Relaxed surfaces of Ag2ZnSnS4 (I-42m)

Miller indices refer to the conventional cell with roughly a = 5.6 Å, c = 12.2 Å. A slab's termination, or an adsorbate's site, needn't be the most stable one. Unless it was free, the lattice is the bulk crystal's, which may come from another functional.

A (001) slab with H added as an adsorbate (4 Ag, 1 H, 8 S, 2 Sn and 2 Zn atoms, net moment 1 μB), relaxed in r2SCAN+rVV10 with the first 11 atoms held:
17
Lattice="5.4461 0 0 0 5.4461 0 0 0 26.5684" pbc="T T F"
Ag 0 2.723 7.106
S 3.854 1.105 7.565
S 1.592 4.341 7.565
Zn 0 0 8.952
Sn 2.723 2.723 9.011
S 1.243 1.393 10.398
S 4.203 4.053 10.398
Ag 2.723 0 11.862
Ag 0 2.723 12.206
S 3.966 1.33 13.67
S 1.48 4.116 13.67
Zn 2.545 2.502 15.123
Sn 5.201 5.197 15.071
S 1.061 1.293 16.445
Ag 2.703 5.078 16.8
S 3.761 3.021 17.218
H 2.777 2.588 18.039

A (001) slab with H added as an adsorbate (4 Ag, 1 H, 8 S, 2 Sn and 2 Zn atoms, net moment 1 μB), relaxed in r2SCAN+rVV10 with the first 11 atoms held:
17
Lattice="5.4461 0 0 0 5.4461 0 0 0 26.5684" pbc="T T F"
Ag 0 2.723 7.106
S 3.854 1.105 7.565
S 1.592 4.341 7.565
Zn 0 0 8.952
Sn 2.723 2.723 9.011
S 1.243 1.393 10.398
S 4.203 4.053 10.398
Ag 2.723 0 11.862
Ag 0 2.723 12.206
S 3.966 1.33 13.67
S 1.48 4.116 13.67
Sn 5.442 5.429 15.05
Zn 2.701 2.716 15.101
S 1.205 1.536 16.488
S 4.157 3.95 16.475
Ag 3.036 0.326 17.607
H 2.765 1.416 18.8

A (001) slab with H added as an adsorbate (4 Ag, 1 H, 8 S, 2 Sn and 2 Zn atoms, net moment 1 μB), relaxed in r2SCAN+rVV10 with the first 11 atoms held:
17
Lattice="5.4461 0 0 0 5.4461 0 0 0 26.5684" pbc="T T F"
Ag 0 2.723 7.106
S 3.854 1.105 7.565
S 1.592 4.341 7.565
Zn 0 0 8.952
Sn 2.723 2.723 9.011
S 1.243 1.393 10.398
S 4.203 4.053 10.398
Ag 2.723 0 11.862
Ag 0 2.723 12.206
S 3.966 1.33 13.67
S 1.48 4.116 13.67
Zn 2.715 2.716 15.106
Sn 5.44 5.438 15.054
S 1.155 1.584 16.482
S 4.276 3.847 16.481
Ag 2.733 0.01 17.296
H 2.815 0.072 18.979

A (001) slab (4 Ag, 8 S, 2 Sn and 2 Zn atoms), relaxed in r2SCAN+rVV10 with the first 11 atoms held:
16
Lattice="5.4461 0 0 0 5.4461 0 0 0 26.5684" pbc="T T F"
Ag 0 2.723 7.106
S 3.854 1.105 7.565
S 1.592 4.341 7.565
Zn 0 0 8.952
Sn 2.723 2.723 9.011
S 1.243 1.393 10.398
S 4.203 4.053 10.398
Ag 2.723 0 11.862
Ag 0 2.723 12.206
S 3.966 1.33 13.67
S 1.48 4.116 13.67
Sn 0.004 0.004 15.056
Zn 2.726 2.728 15.117
S 1.135 1.621 16.503
S 4.318 3.832 16.502
Ag 2.728 0.004 16.956
